Relaxed structures: I4/mmm TaNi2(110) on P63/mmc WSe2(0001)

4 cells of TaNi2(110) on 7 of WSe2(0001), with [1-11] along [5-4-10]; the film is strained by −1.6% and −3.2% in the plane and +1.7% along its normal. The learned potential PET-MAD placed the film on the substrate, for up to three pairs of terminations. DFT then relaxed up to 6 Å on each side of the interface, with the rest of the substrate held and the rest of the film rigid, and the same atoms of each slab alone.

The interface (48 Ni, 56 Se, 24 Ta and 28 W atoms), relaxed in r2SCAN+rVV10:
156
Lattice="-1.6497 8.5719 0 -6.5986 -5.7146 0 0 0 50.4" pbc="T T F"
Se -6.592 -1.912 6.776
Se -3.293 -1.912 6.776
Se -4.942 0.946 6.776
Se -1.643 0.946 6.776
Se -6.592 3.803 6.776
Se -3.293 3.803 6.776
Se -1.643 6.66 6.776
W -6.595 -3.817 8.439
W -4.945 -0.959 8.439
W -1.646 -0.959 8.439
W -6.595 1.898 8.439
W -3.296 1.898 8.439
W -4.945 4.755 8.439
W -1.646 4.755 8.439
Se -6.595 -1.912 10.1
Se -3.296 -1.912 10.1
Se -4.945 0.945 10.1
Se -1.646 0.945 10.1
Se -6.595 3.803 10.1
Se -3.296 3.803 10.1
Se -1.646 6.66 10.1
Se -6.599 -3.81 13.416
Se -4.949 -0.952 13.416
Se -1.65 -0.952 13.416
Se -6.599 1.905 13.416
Se -3.299 1.905 13.416
Se -4.949 4.762 13.416
Se -1.65 4.762 13.416
W -6.599 -1.905 15.082
W -3.299 -1.905 15.082
W -4.949 0.952 15.082
W -1.65 0.952 15.082
W -6.599 3.81 15.082
W -3.299 3.81 15.082
W -1.65 6.667 15.082
Se -6.599 -3.81 16.748
Se -4.949 -0.952 16.748
Se -1.65 -0.952 16.748
Se -6.599 1.905 16.748
Se -3.299 1.905 16.748
Se -4.949 4.762 16.748
Se -1.65 4.762 16.748
Se -6.599 -1.905 19.957
Se -3.299 -1.905 19.957
Se -4.949 0.952 19.957
Se -1.65 0.952 19.957
Se -6.599 3.81 19.957
Se -3.299 3.81 19.957
Se -1.65 6.667 19.957
W -6.599 -3.81 21.624
W -4.949 -0.952 21.624
W -1.65 -0.952 21.624
W -6.599 1.905 21.624
W -3.299 1.905 21.624
W -4.949 4.762 21.624
W -1.65 4.762 21.624
Se -6.599 -1.905 23.29
Se -3.299 -1.905 23.29
Se -4.949 0.952 23.29
Se -1.65 0.952 23.29
Se -6.599 3.81 23.29
Se -3.299 3.81 23.29
Se -1.65 6.667 23.29
Se -6.633 -3.85 26.523
Se -5.006 -0.963 26.545
Se -1.713 -0.987 26.538
Se -6.649 1.883 26.529
Se -3.338 1.871 26.54
Se -5.009 4.727 26.535
Se -1.708 4.722 26.499
W -3.374 -1.951 28.205
W -6.678 -1.936 28.179
W -1.672 0.92 28.199
W -5.008 0.959 28.205
W -6.652 3.767 28.211
W -3.34 3.788 28.188
W -1.694 6.607 28.175
Se -6.644 -3.818 29.896
Se -5.031 -0.971 29.87
Se -1.699 -1.015 29.862
Se -6.69 1.841 29.916
Se -3.32 1.879 29.884
Se -4.983 4.736 29.902
Se -1.693 4.728 29.894
Ni -7.266 1.565 32.234
Ta -6.493 3.996 32.237
Ni -1.556 4.896 32.249
Ta -2.376 2.481 32.399
Ni -4.001 -2.227 32.539
Ta -5.629 -0.365 32.481
Ta -3.191 6.849 32.496
Ni -3.196 0.141 32.568
Ni -4.014 4.447 32.646
Ni -6.496 -2.709 32.654
Ni -0.688 0.592 32.666
Ni -4.858 2.059 32.654
Ni -6.893 2.748 34.391
Ni -1.939 3.725 34.49
Ni -4.425 -3.473 34.564
Ta -7.713 0.378 34.58
Ta -3.588 -1.06 34.72
Ni -2.749 1.355 34.654
Ta -4.425 3.236 34.745
Ta -6.878 -3.914 34.758
Ni -6.064 -1.52 34.773
Ni -1.109 -0.588 34.797
Ni -5.24 0.843 34.762
Ni -3.584 5.62 34.783
Ni -7.295 1.586 36.808
Ni -1.527 4.889 36.833
Ni -4.009 -2.267 36.907
Ni -3.17 0.148 36.926
Ta -2.349 2.531 36.925
Ta -6.476 3.935 36.909
Ni -6.47 -2.716 37.004
Ta -5.662 -0.333 36.966
Ni -0.706 0.613 37.008
Ni -4.823 2.036 36.999
Ni -4.002 4.427 37.003
Ta -3.161 6.798 36.974
Ta -6.884 -3.912 39.197
Ni -4.409 -3.434 39.197
Ni -6.058 -1.533 39.197
Ta -3.584 -1.055 39.197
Ni -1.11 -0.577 39.197
Ta -7.708 0.374 39.197
Ni -5.234 0.852 39.197
Ni -2.759 1.325 39.197
Ni -6.883 2.753 39.197
Ta -4.409 3.231 39.197
Ni -1.935 3.709 39.197
Ni -3.584 5.611 39.197
Ta -5.652 -0.337 41.424
Ta -2.352 2.521 41.424
Ta -6.476 3.949 41.424
Ta -3.177 6.806 41.424
Ni -6.484 -2.732 41.461
Ni -3.998 -2.226 41.465
Ni -3.184 0.125 41.461
Ni -0.699 0.631 41.465
Ni -7.309 1.554 41.461
Ni -4.823 2.06 41.465
Ni -4.009 4.411 41.461
Ni -1.524 4.917 41.465
Ni -4.42 -3.45 43.593
Ni -6.059 -1.514 43.591
Ni -1.12 -0.593 43.593
Ni -5.245 0.836 43.593
Ni -2.759 1.343 43.591
Ni -6.883 2.772 43.591
Ni -1.945 3.693 43.593
Ni -3.584 5.629 43.591
Ta -6.888 -3.908 43.673
Ta -3.589 -1.05 43.673
Ta -7.713 0.378 43.673
Ta -4.413 3.236 43.673

The strained slab of I4/mmm TaNi2(110) alone (48 Ni and 24 Ta atoms), relaxed in r2SCAN+rVV10:
72
Lattice="-1.6497 8.5719 0 -6.5986 -5.7146 0 0 0 25.6" pbc="T T F"
Ta -5.686 -0.357 7.149
Ta -2.387 2.5 7.15
Ta -6.511 3.928 7.149
Ta -3.212 6.786 7.149
Ni -6.517 -2.746 7.284
Ni -4.037 -2.253 7.284
Ni -3.218 0.111 7.283
Ni -0.737 0.604 7.285
Ni -7.342 1.539 7.283
Ni -4.862 2.032 7.285
Ni -4.043 4.397 7.284
Ni -1.562 4.889 7.285
Ta -6.912 -3.933 9.431
Ni -4.441 -3.476 9.395
Ni -6.078 -1.535 9.394
Ta -3.613 -1.076 9.431
Ni -1.142 -0.618 9.397
Ta -7.737 0.353 9.431
Ni -5.266 0.81 9.396
Ni -2.779 1.322 9.393
Ni -6.903 2.751 9.393
Ta -4.438 3.21 9.431
Ni -1.966 3.668 9.397
Ni -3.604 5.608 9.394
Ni -6.504 -2.733 11.673
Ni -4.035 -2.273 11.673
Ta -5.679 -0.361 11.67
Ni -3.204 0.125 11.673
Ni -0.735 0.585 11.674
Ni -7.328 1.553 11.673
Ni -4.86 2.014 11.674
Ta -2.38 2.497 11.67
Ta -6.504 3.925 11.67
Ni -4.029 4.41 11.673
Ni -1.56 4.871 11.675
Ta -3.204 6.782 11.67
Ta -6.91 -3.935 13.921
Ni -4.436 -3.457 13.921
Ni -6.084 -1.555 13.921
Ta -3.61 -1.077 13.921
Ni -1.136 -0.6 13.921
Ta -7.735 0.351 13.921
Ni -5.261 0.829 13.921
Ni -2.785 1.302 13.921
Ni -6.909 2.731 13.921
Ta -4.435 3.208 13.921
Ni -1.961 3.686 13.921
Ni -3.61 5.588 13.921
Ta -5.678 -0.359 16.148
Ta -2.378 2.498 16.148
Ta -6.503 3.926 16.148
Ta -3.203 6.784 16.148
Ni -6.51 -2.755 16.184
Ni -4.025 -2.249 16.188
Ni -3.211 0.102 16.184
Ni -0.725 0.608 16.188
Ni -7.335 1.531 16.184
Ni -4.849 2.037 16.188
Ni -4.035 4.388 16.184
Ni -1.55 4.894 16.188
Ni -4.446 -3.473 18.317
Ni -6.085 -1.537 18.315
Ni -1.147 -0.615 18.317
Ni -5.271 0.813 18.317
Ni -2.785 1.321 18.315
Ni -6.91 2.749 18.315
Ni -1.972 3.671 18.317
Ni -3.61 5.607 18.315
Ta -6.914 -3.93 18.396
Ta -3.615 -1.073 18.396
Ta -7.739 0.355 18.396
Ta -4.44 3.213 18.396
